Relaxed structures: P63mc ZnS(10-10) [4H polytype] on Fm-3m LiF(100)

1 cell of ZnS(10-10) on 6 of LiF(100), with [1-210] along [001]; the film is strained by +4.5% and −4.2% in the plane and −0.4% along its normal. The learned potential PET-MAD placed the film on the substrate, for up to three pairs of terminations. DFT then relaxed up to 6 Å on each side of the interface, with the rest of the substrate held and the rest of the film rigid, and the same atoms of each slab alone.

The strained slab of P63mc ZnS(10-10) [4H polytype] alone (24 S and 24 Zn atoms), relaxed in r2SCAN+rVV10:
48
Lattice="2.8046 2.8046 0 -8.4139 8.4139 0 0 0 32" pbc="T T F"
S -5.96 8.777 6.617
Zn -4.508 7.325 7.281
Zn -7.879 7.891 7.627
S -1.067 1.081 7.736
S -5.147 5.159 7.774
Zn -3.61 3.62 8.331
Zn 0.121 2.697 8.828
S -1.601 4.416 8.916
S -7.303 7.315 9.981
Zn -5.702 5.714 10.086
S 0.46 2.362 11.13
Zn -2.119 4.93 11.141
S -3.747 6.564 11.066
Zn -6.329 9.146 11.086
S -3.041 3.047 12.13
Zn -1.407 1.427 12.156
Zn -4.211 7.034 13.305
S -5.844 8.657 13.33
S -0.926 0.945 14.377
Zn -3.514 3.517 14.353
S -5.134 5.152 14.358
Zn -7.721 7.725 14.38
Zn -0.004 2.829 15.429
S -1.639 4.449 15.403
Zn -5.613 5.632 16.578
S -7.247 7.255 16.603
S 0.476 2.348 17.65
Zn -2.112 4.919 17.626
S -3.731 6.554 17.631
Zn -6.318 9.127 17.652
Zn -1.407 1.427 18.702
S -3.041 3.047 18.676
Zn -4.211 7.034 19.851
S -5.844 8.657 19.876
S -0.948 0.959 20.946
Zn -3.522 3.535 20.909
S -5.147 5.163 20.88
Zn -7.737 7.745 20.852
Zn -0.094 2.909 21.928
S -1.698 4.515 22.022
S -7.208 7.223 23.073
Zn -5.492 5.506 23.174
Zn -6.414 9.232 23.655
S 0.466 2.349 24.235
S -3.872 6.689 24.264
Zn -2.269 5.086 24.362
Zn -1.701 1.711 24.735
S -3.154 3.165 25.373
